Relaxed surfaces of SiGa4As4 (P31m)

Miller indices refer to the conventional cell with roughly a = 6.9 Å, c = 9.8 Å. A slab's termination, or an adsorbate's site, needn't be the most stable one. Unless it was free, the lattice is the bulk crystal's, which may come from another functional.

A (10-10) slab (16 As, 16 Ga and 4 Si atoms), relaxed in r2SCAN:
36
Lattice="6.9179 0 0 0 9.769 0 0 0 23.9458" pbc="T T F"
As 6.877 2.521 6.654
As 2.234 5.696 6.732
As 4.507 9.032 6.938
Ga 2.106 3.337 7.414
Ga 6.696 0.277 7.452
Ga 4.315 6.649 7.469
Ga 5.818 3.126 8.838
Ga 1.268 6.421 8.872
Si 3.522 0.004 8.963
Si 3.559 2.345 9
As 5.867 5.605 8.982
As 1.278 8.906 9.019
As 0.072 2.453 10.917
As 2.36 5.638 10.945
As 4.64 8.913 10.92
Ga 0.057 0.03 11.009
Ga 2.42 3.16 10.963
Ga 4.675 6.427 10.99
Ga 3.516 0.03 12.936
As 3.531 2.453 13.029
Ga 5.879 3.16 12.983
As 5.819 5.638 13.001
Ga 1.216 6.427 12.956
As 1.181 8.913 13.026
Si 0.1 2.345 14.946
As 4.737 8.906 14.927
Si 0.063 0.004 14.983
As 2.408 5.605 14.964
Ga 2.359 3.126 15.108
Ga 4.727 6.421 15.073
Ga 3.237 0.277 16.494
Ga 5.565 3.337 16.532
Ga 0.856 6.649 16.476
As 1.048 9.032 17.008
As 5.693 5.696 17.214
As 3.418 2.521 17.292

A (2-1-14) slab (48 As, 48 Ga and 12 Si atoms), relaxed in r2SCAN with the first 36 atoms held:
108
Lattice="11.9821 0 0 0 16.9369 0 0 0 24.065" pbc="T T F"
As 1.948 4.249 11.03
As 10.035 4.249 11.03
Si 5.991 9.847 11.012
Ga 4.043 11.222 11.009
Ga 7.939 11.222 11.009
Ga 0 11.291 10.96
As 2.007 15.505 11.019
As 5.991 15.491 11.03
As 9.975 15.505 11.019
Ga 0 16.89 11.028
Ga 4.012 16.916 11.01
Ga 7.97 16.916 11.01
As 5.991 4.179 11.079
Si 0 5.671 11.094
Ga 3.994 5.682 11.11
Ga 7.988 5.682 11.11
As 1.997 9.9 11.087
As 9.985 9.9 11.087
As 4.044 1.424 13.025
As 7.939 1.424 13.025
Si 0 7.021 13.007
Ga 1.948 8.396 13.004
Ga 10.034 8.396 13.004
Ga 5.991 8.466 12.955
As 0 12.665 13.025
As 3.984 12.68 13.014
As 7.998 12.68 13.014
Ga 1.979 14.09 13.005
Ga 5.991 14.065 13.023
Ga 10.003 14.09 13.005
As 0 1.354 13.074
Si 5.991 2.845 13.089
Ga 1.997 2.857 13.105
Ga 9.985 2.857 13.105
As 3.994 7.075 13.082
As 7.988 7.075 13.082
Si 5.991 15.316 6.635
As 5.991 4.035 6.834
As 2.015 4.084 6.815
As 9.967 4.084 6.815
As 2.001 15.389 6.777
As 9.981 15.389 6.777
As 1.874 9.748 6.931
As 10.108 9.748 6.931
As 5.991 9.619 6.978
Ga 0 16.515 7.444
Ga 4.069 16.495 7.376
Ga 7.913 16.495 7.376
Ga 0 5.213 7.482
Ga 4.022 5.249 7.479
Ga 7.96 5.249 7.479
Ga 3.954 10.918 7.59
Ga 8.028 10.918 7.59
Si 0 10.986 7.636
Ga 5.991 14.223 8.796
Ga 1.977 14.133 8.904
Ga 10.005 14.133 8.904
As 0 1.418 9.046
As 3.978 1.405 9.017
As 8.005 1.405 9.017
Ga 1.993 2.831 8.964
Ga 5.991 2.786 8.993
Ga 9.989 2.831 8.964
Si 0 12.786 9.018
As 0 7.016 9.116
As 4.045 7.096 9.059
As 7.937 7.096 9.059
Ga 1.992 8.512 9.095
Si 5.991 8.512 9.083
Ga 9.99 8.512 9.095
As 4.007 12.778 9.08
As 7.975 12.778 9.08
As 1.952 15.633 14.946
As 10.03 15.633 14.946
Si 5.991 4.211 14.99
Ga 0 5.657 15.013
As 1.997 9.874 15.033
As 5.991 9.857 15.022
As 9.985 9.874 15.033
Ga 4.01 11.272 15.029
Ga 7.972 11.272 15.029
As 5.991 15.578 15.011
As 1.993 4.223 15.116
As 9.989 4.223 15.116
Ga 4.033 5.587 15.085
Ga 7.95 5.587 15.085
Ga 0 11.291 15.099
Si 0 0.1 15.159
Ga 3.977 0.122 15.168
Ga 8.005 0.122 15.168
Si 5.991 13.812 16.491
Ga 1.948 2.304 16.624
Ga 10.034 2.304 16.624
Ga 5.991 2.439 16.58
Ga 2 8.016 16.593
Ga 5.991 8.01 16.591
Ga 9.982 8.016 16.593
Ga 1.969 13.836 16.559
Ga 10.013 13.836 16.559
As 0 6.829 17.225
As 3.996 6.84 17.249
As 7.986 6.84 17.249
As 0 12.586 17.238
As 4.075 12.678 17.15
As 7.907 12.678 17.15
Si 0 1.038 17.27
As 4.021 1.221 17.33
As 7.961 1.221 17.33
